Relaxed structures: In0.25Ga0.75N/GaN on ZnO(0001)

Each layer is strained to the substrate's lattice, and an alloy is one quasirandom cell.

A superlattice of the two layers (Ga41In7N48), relaxed in r2SCAN:
96
Lattice="6.456 0 0 -3.228 5.5911 0 0 0 31.5279" pbc="T T T"
N 0.018 1.767 0.616
N -1.688 4.724 0.615
N 1.704 4.713 0.646
N 3.227 1.862 0.707
Ga 1.593 0.922 1.327
Ga 4.876 0.941 1.292
Ga 3.251 3.753 1.286
In -0.008 3.723 1.367
N 4.961 0.999 3.226
N 3.344 3.797 3.213
N 1.522 0.882 3.306
N -0.081 3.68 3.491
In 3.241 1.875 4.006
Ga -1.631 4.67 4.037
Ga 0.003 1.848 4.052
In 1.662 4.683 4.067
N -1.635 4.661 6.021
N -0.004 1.853 6.055
N 3.233 1.878 6.141
N 1.631 4.661 6.189
Ga 1.624 0.921 6.688
Ga 4.831 0.936 6.74
Ga -0.017 3.74 6.684
Ga 3.243 3.729 6.764
N 1.715 0.88 8.621
N -0.01 3.842 8.638
N 4.746 0.893 8.667
N 3.234 3.722 8.72
In 0.014 1.864 9.338
Ga -1.615 4.679 9.317
Ga 1.612 4.673 9.313
Ga 3.222 1.851 9.352
N 3.218 1.857 11.347
N -1.695 4.728 11.256
N 1.695 4.714 11.273
N 0.013 1.774 11.434
Ga 3.241 3.75 11.933
Ga 1.604 0.912 12.027
Ga 4.852 0.929 11.984
In -0.014 3.758 12.064
N 4.932 0.977 13.917
N 3.335 3.785 13.879
N 1.527 0.864 13.999
N -0.091 3.674 14.183
Ga -0.008 1.831 14.708
In 3.229 1.87 14.713
Ga -1.641 4.659 14.728
In 1.654 4.666 14.761
N -0.014 1.838 16.703
N -1.642 4.651 16.714
N 3.22 1.857 16.854
N 1.612 4.651 16.887
Ga 1.589 0.915 17.387
Ga 4.845 0.932 17.429
Ga -0.029 3.705 17.366
Ga 3.232 3.722 17.439
N 1.599 0.92 19.343
N -0.018 3.713 19.33
N 4.841 0.931 19.369
N 3.23 3.721 19.376
Ga -0.005 1.859 19.979
Ga 3.218 1.853 19.97
Ga 1.601 4.649 19.958
Ga -1.616 4.652 19.98
N -0.001 1.861 21.924
N 3.222 1.857 21.919
N -1.615 4.656 21.924
N 1.607 4.653 21.911
Ga 1.611 0.928 22.542
Ga 4.838 0.926 22.533
Ga -0.002 3.724 22.542
Ga 3.223 3.724 22.533
N 1.613 0.93 24.488
N 4.843 0.929 24.482
N 0 3.727 24.488
N 3.227 3.728 24.482
Ga -0.001 1.863 25.105
Ga 3.229 1.863 25.096
Ga -1.614 4.657 25.105
Ga 1.614 4.658 25.106
N 3.232 1.866 27.04
N 0.001 1.867 27.054
N -1.611 4.659 27.054
N 1.617 4.661 27.054
Ga 1.622 0.937 27.658
Ga 4.84 0.936 27.668
Ga 0.004 3.73 27.677
Ga 3.23 3.724 27.669
N 1.628 0.942 29.6
N 4.839 0.94 29.615
N 0.007 3.732 29.633
N 3.232 3.721 29.615
Ga 0.01 1.853 30.216
Ga -1.619 4.676 30.218
Ga 1.631 4.67 30.237
Ga 3.229 1.864 30.262
